Relaxed structures: I41/amd Sn(100) on Fd-3m PrMg2(110)

6 cells of Sn(100) on 2 of PrMg2(110), with [001] along [1-10]; the film is strained by −0.8% and −3.6% in the plane and +1.5% along its normal. The learned potential PET-MAD placed the film on the substrate, for up to three pairs of terminations. DFT then relaxed up to 6 Å on each side of the interface, with the rest of the substrate held and the rest of the film rigid, and the same atoms of each slab alone.

The interface (Mg32Pr16Sn48), relaxed in r2SCAN+rVV10:
96
Lattice="6.1441 0 0 0 17.378 0 0 0 35.84" pbc="T T F"
Mg 3.074 3.111 6.816
Mg 6.14 7.736 6.82
Mg 3.074 11.8 6.816
Mg 6.14 16.425 6.82
Pr 3.062 0.011 8.315
Pr 0.006 2.153 8.314
Mg 1.53 5.422 8.278
Mg 4.603 5.427 8.283
Pr 3.062 8.7 8.315
Pr 0.006 10.842 8.314
Mg 1.53 14.111 8.278
Mg 4.603 14.117 8.283
Mg 3.072 3.235 9.831
Mg 6.143 7.617 9.835
Mg 3.072 11.924 9.831
Mg 6.143 16.306 9.835
Pr 3.073 6.522 11.348
Pr 3.073 15.211 11.348
Mg 1.538 1.083 11.372
Mg 4.608 1.086 11.372
Pr 6.138 4.339 11.352
Mg 1.538 9.772 11.372
Mg 4.608 9.775 11.372
Pr 6.138 13.028 11.352
Mg 3.073 3.288 12.911
Mg 6.138 7.575 12.915
Mg 3.064 11.975 12.914
Mg 0.003 16.261 12.912
Pr 0.013 2.204 14.406
Pr 3.054 8.661 14.415
Pr 6.125 10.888 14.413
Pr 3.086 17.345 14.407
Mg 1.533 5.432 14.508
Mg 4.605 5.432 14.499
Mg 1.533 14.116 14.498
Mg 4.605 14.116 14.509
Mg 3.079 3.287 15.955
Mg 6.129 7.571 15.963
Mg 3.056 11.976 15.963
Mg 0.008 16.26 15.954
Mg 1.571 1.07 17.366
Mg 4.643 1.097 17.366
Mg 1.493 9.785 17.376
Mg 4.565 9.76 17.378
Pr 0.019 4.229 17.794
Pr 3.04 6.627 17.812
Pr 6.111 12.919 17.812
Pr 3.091 15.315 17.793
Sn 3.088 3.255 18.875
Sn 6.115 7.6 18.886
Sn 3.042 11.944 18.886
Sn 0.017 16.288 18.874
Sn 3.232 0.461 20.066
Sn 0.159 1.702 20.067
Sn 2.907 9.15 20.091
Sn 5.982 10.393 20.09
Sn 1.523 5.419 20.496
Sn 4.6 5.416 20.508
Sn 1.528 14.126 20.509
Sn 4.595 14.125 20.496
Sn 1.043 1.1 22.869
Sn 4.115 1.06 22.869
Sn 1.896 9.759 22.86
Sn 4.967 9.779 22.856
Sn 1.805 3.941 23.095
Sn 4.856 3.927 23.117
Sn 1.212 6.904 23.096
Sn 4.304 6.906 23.129
Sn 1.23 12.633 23.129
Sn 4.282 12.634 23.095
Sn 1.782 15.611 23.118
Sn 4.876 15.597 23.096
Sn 0.362 1.078 26.026
Sn 3.434 1.078 26.026
Sn 2.621 3.97 26.026
Sn 5.693 3.97 26.026
Sn 0.362 6.87 26.026
Sn 3.434 6.87 26.026
Sn 2.621 9.763 26.026
Sn 5.693 9.763 26.026
Sn 0.362 12.663 26.026
Sn 3.434 12.663 26.026
Sn 2.621 15.556 26.026
Sn 5.693 15.556 26.026
Sn 1.04 1.079 28.96
Sn 4.112 1.079 28.96
Sn 1.932 3.977 28.961
Sn 5.004 3.977 28.961
Sn 1.04 6.872 28.96
Sn 4.112 6.872 28.96
Sn 1.932 9.77 28.961
Sn 5.004 9.77 28.961
Sn 1.04 12.664 28.96
Sn 4.112 12.664 28.96
Sn 1.932 15.562 28.961
Sn 5.004 15.562 28.961

The strained slab of I41/amd Sn(100) alone (Sn48), relaxed in r2SCAN+rVV10:
48
Lattice="6.1441 0 0 0 17.378 0 0 0 22.4" pbc="T T F"
Sn 0.184 1.079 6.88
Sn 3.257 1.079 6.875
Sn 2.779 3.973 6.858
Sn 5.851 3.973 6.86
Sn 0.137 6.873 6.897
Sn 3.208 6.872 6.902
Sn 2.794 9.774 6.867
Sn 5.865 9.774 6.865
Sn 0.182 12.671 6.876
Sn 3.254 12.671 6.878
Sn 2.772 15.564 6.86
Sn 5.845 15.564 6.865
Sn 1.128 1.079 9.721
Sn 4.2 1.078 9.716
Sn 1.858 3.973 9.708
Sn 4.93 3.973 9.71
Sn 1.16 6.872 9.719
Sn 4.233 6.872 9.723
Sn 1.85 9.774 9.711
Sn 4.921 9.774 9.709
Sn 1.13 12.669 9.717
Sn 4.202 12.669 9.718
Sn 1.861 15.563 9.71
Sn 4.933 15.563 9.714
Sn 0.361 1.078 12.683
Sn 3.433 1.078 12.683
Sn 2.62 3.971 12.683
Sn 5.692 3.971 12.683
Sn 0.361 6.871 12.683
Sn 3.433 6.871 12.683
Sn 2.62 9.764 12.683
Sn 5.692 9.764 12.683
Sn 0.361 12.664 12.683
Sn 3.433 12.664 12.683
Sn 2.62 15.556 12.683
Sn 5.692 15.556 12.683
Sn 1.038 1.079 15.617
Sn 4.11 1.079 15.617
Sn 1.931 3.978 15.618
Sn 5.003 3.978 15.618
Sn 1.038 6.872 15.617
Sn 4.11 6.872 15.617
Sn 1.931 9.77 15.618
Sn 5.003 9.77 15.618
Sn 1.038 12.665 15.617
Sn 4.11 12.665 15.617
Sn 1.931 15.563 15.618
Sn 5.003 15.563 15.618

The interface (Mg32Pr16Sn48), relaxed in r2SCAN+rVV10:
96
Lattice="6.1441 0 0 0 17.378 0 0 0 35.84" pbc="T T F"
Mg 6.141 7.838 6.707
Mg 6.141 16.527 6.707
Pr 3.066 0.034 8.174
Mg 1.525 5.519 8.153
Mg 4.604 5.521 8.155
Pr 3.066 8.723 8.174
Mg 1.525 14.208 8.153
Mg 4.604 14.21 8.155
Pr 0.003 2.22 8.256
Pr 0.003 10.909 8.256
Mg 3.072 3.253 9.573
Mg 3.072 11.942 9.573
Mg 6.142 7.669 9.697
Mg 6.142 16.358 9.697
Pr 6.141 4.306 11.119
Pr 6.141 12.995 11.119
Mg 1.546 1.1 11.213
Mg 4.602 1.107 11.213
Pr 3.067 6.531 11.193
Mg 1.546 9.789 11.213
Mg 4.602 9.796 11.213
Pr 3.067 15.22 11.193
Mg 3.072 3.258 12.742
Mg 0 7.603 12.742
Mg 3.072 11.947 12.742
Mg 0 16.292 12.742
Pr 3.054 0.018 14.259
Pr 0.002 2.15 14.288
Mg 1.548 5.411 14.293
Mg 4.63 5.404 14.289
Pr 3.092 8.708 14.258
Pr 0 10.838 14.289
Mg 1.514 14.092 14.289
Mg 4.597 14.1 14.293
Mg 0.037 7.576 15.748
Mg 6.109 16.265 15.747
Mg 3.083 3.259 15.763
Mg 3.063 11.948 15.763
Mg 1.507 1.083 17.36
Mg 4.559 1.058 17.357
Pr 3.157 6.622 17.419
Mg 1.588 9.747 17.358
Mg 4.64 9.772 17.361
Pr 2.991 15.311 17.419
Pr 0.038 4.181 17.594
Pr 6.11 12.87 17.593
Mg 3.114 3.567 18.588
Sn 0.078 7.513 18.609
Mg 3.034 12.256 18.588
Sn 6.069 16.202 18.61
Sn 3.595 8.443 20.085
Sn 2.553 17.132 20.086
Sn 1.719 5.621 20.237
Sn 4.43 14.31 20.237
Sn 1.223 2.399 20.307
Sn 4.825 5.309 20.281
Sn 4.925 11.088 20.307
Sn 1.323 13.998 20.281
Sn 4.583 1.923 20.396
Sn 1.566 10.613 20.398
Sn 4.074 8.461 23.066
Sn 2.08 17.151 23.067
Sn 1.273 2.702 23.217
Sn 1.767 5.639 23.162
Sn 4.847 5.599 23.176
Sn 0.963 8.517 23.191
Sn 4.878 11.391 23.217
Sn 1.303 14.289 23.176
Sn 4.383 14.328 23.162
Sn 5.191 17.206 23.191
Sn 4.302 2.698 23.256
Sn 1.848 11.388 23.257
Sn 0.413 2.67 26.167
Sn 3.485 2.67 26.167
Sn 2.671 5.562 26.168
Sn 5.744 5.562 26.168
Sn 0.413 8.463 26.167
Sn 3.485 8.463 26.167
Sn 2.671 11.355 26.168
Sn 5.744 11.355 26.168
Sn 0.413 14.255 26.167
Sn 3.485 14.255 26.167
Sn 2.671 17.148 26.168
Sn 5.744 17.148 26.168
Sn 1.09 2.671 29.102
Sn 4.162 2.671 29.102
Sn 1.983 5.569 29.102
Sn 5.055 5.569 29.102
Sn 1.09 8.463 29.102
Sn 4.162 8.463 29.102
Sn 1.983 11.362 29.102
Sn 5.055 11.362 29.102
Sn 1.09 14.256 29.102
Sn 4.162 14.256 29.102
Sn 1.983 17.154 29.102
Sn 5.055 17.154 29.102

The interface (Mg32Pr16Sn48), relaxed in r2SCAN+rVV10:
96
Lattice="6.1441 0 0 0 17.378 0 0 0 34.56" pbc="T T F"
Mg 1.537 1.088 6.827
Mg 4.605 1.081 6.825
Mg 1.537 9.777 6.827
Mg 4.605 9.77 6.825
Pr 6.14 4.278 6.928
Pr 3.077 6.571 6.923
Pr 6.14 12.967 6.928
Pr 3.077 15.26 6.923
Mg 3.074 3.318 8.184
Mg 0.001 7.534 8.179
Mg 3.074 12.007 8.184
Mg 0.001 16.223 8.179
Pr 6.14 2.231 9.704
Pr 3.068 8.629 9.707
Pr 6.14 10.92 9.704
Pr 3.068 17.318 9.707
Mg 1.537 5.433 9.812
Mg 4.612 5.428 9.812
Mg 1.537 14.121 9.812
Mg 4.612 14.117 9.812
Mg 3.072 3.258 11.308
Mg 0 7.603 11.308
Mg 3.072 11.947 11.308
Mg 0 16.292 11.308
Mg 1.532 1.084 12.848
Mg 4.605 1.087 12.848
Pr 6.142 4.389 12.833
Pr 3.079 6.473 12.839
Pr 0.006 13.075 12.839
Pr 3.069 15.159 12.832
Mg 1.542 9.776 12.862
Mg 4.614 9.773 12.862
Mg 3.059 3.273 14.267
Mg 0.019 7.585 14.268
Mg 3.089 11.963 14.268
Mg 6.128 16.275 14.267
Mg 4.614 5.425 15.921
Mg 1.538 14.12 15.92
Pr 6.132 2.319 16.016
Mg 1.538 5.425 15.991
Pr 3.096 8.514 16.05
Mg 4.606 14.122 15.99
Pr 3.055 17.227 16.008
Pr 0.02 11.032 16.053
Mg 3.089 2.924 17.022
Mg 6.139 7.941 17.019
Mg 3.064 11.603 17.018
Mg 0.013 16.618 17.023
Sn 5.086 4.048 18.809
Sn 2.024 15.492 18.799
Sn 1.405 1.091 18.858
Sn 4.476 1.068 18.857
Sn 4.231 6.8 18.867
Sn 1.718 9.758 18.886
Sn 4.789 9.783 18.887
Sn 1.162 12.742 18.873
Sn 1.31 6.811 19.174
Sn 4.386 12.732 19.168
Sn 1.871 4.021 19.256
Sn 4.954 15.52 19.265
Sn 0.577 1.085 21.85
Sn 2.773 15.583 21.849
Sn 3.65 1.069 21.851
Sn 5.841 3.949 21.852
Sn 3.521 6.9 21.87
Sn 2.631 9.762 21.862
Sn 5.704 9.77 21.862
Sn 0.453 12.633 21.872
Sn 2.831 3.967 22.045
Sn 0.408 6.877 22.012
Sn 3.485 12.656 22.009
Sn 5.91 15.565 22.049
Sn 1.199 1.077 24.9
Sn 4.271 1.077 24.9
Sn 2.012 3.977 24.9
Sn 5.084 3.977 24.9
Sn 1.199 6.87 24.9
Sn 4.271 6.87 24.9
Sn 2.012 9.77 24.9
Sn 5.084 9.77 24.9
Sn 1.199 12.662 24.9
Sn 4.271 12.662 24.9
Sn 2.012 15.562 24.9
Sn 5.084 15.562 24.9
Sn 0.51 1.084 27.835
Sn 3.582 1.084 27.835
Sn 2.69 3.978 27.834
Sn 5.762 3.978 27.834
Sn 0.51 6.876 27.835
Sn 3.582 6.876 27.835
Sn 2.69 9.771 27.834
Sn 5.762 9.771 27.834
Sn 0.51 12.669 27.835
Sn 3.582 12.669 27.835
Sn 2.69 15.563 27.834
Sn 5.762 15.563 27.834
